Relaxed crystal structures

MnP4 (C2/c), relaxed in r2SCAN:
{"group": "C2/c", "cell": {"a": 10.475, "b": 5.084, "c": 21.758, "beta": 94.84}, "sites": [["Mn", "8f", 0.0745, 0.1178, 0.4298], ["Mn", "8f", 0.184, 0.3018, 0.3185], ["P", "8f", 0.0266, 0.0195, 0.33], ["P", "8f", 0.0323, 0.3934, 0.8001], ["P", "8f", 0.076, 0.1714, 0.5367], ["P", "8f", 0.0791, 0.42, 0.0745], ["P", "8f", 0.1605, 0.4893, 0.6692], ["P", "8f", 0.1714, 0.1237, 0.2154], ["P", "8f", 0.2243, 0.1901, 0.9508], ["P", "8f", 0.2295, 0.4079, 0.4165]]}
